Relaxed crystal structures

Ag3F8 (P21/c), relaxed in r2SCAN+rVV10:
{"group": "P2_1/c", "cell": {"a": 4.861, "b": 10.951, "c": 6.817, "beta": 128.17}, "sites": [["Ag", "2a", 0, 0, 0], ["Ag", "4e", 0.2503, 0.1836, 0.5321], ["F", "4e", 0.0555, 0.7182, 0.7622], ["F", "4e", 0.0949, 0.0296, 0.3482], ["F", "4e", 0.4213, 0.1667, 0.2193], ["F", "4e", 0.4643, 0.5912, 0.6559]]}

Ag(BF4)F (P4/n), relaxed in r2SCAN+rVV10:
{"group": "P4/n", "origin": 2, "cell": {"a": 6.527, "c": 4.013}, "sites": [["Ag", "2c", 0.25, 0.25, 0.1829], ["F", "2c", 0.25, 0.25, 0.6829], ["B", "2a", 0.25, 0.75, 0], ["F", "8g", 0.5963, 0.3361, 0.2003]]}

Ag2Ti(BF4)F7 (P-4), relaxed in r2SCAN+rVV10:
{"group": "P-4", "cell": {"a": 7.099, "c": 3.98}, "sites": [["Ti", "1a", 0, 0, 0], ["F", "1b", 0, 0, 0.5], ["B", "1c", 0.5, 0.5, 0], ["Ag", "2g", 0, 0.5, 0.8879], ["F", "2g", 0, 0.5, 0.3881], ["F", "4h", 0.2138, 0.1397, 0.0556], ["F", "4h", 0.3397, 0.4715, 0.7982]]}
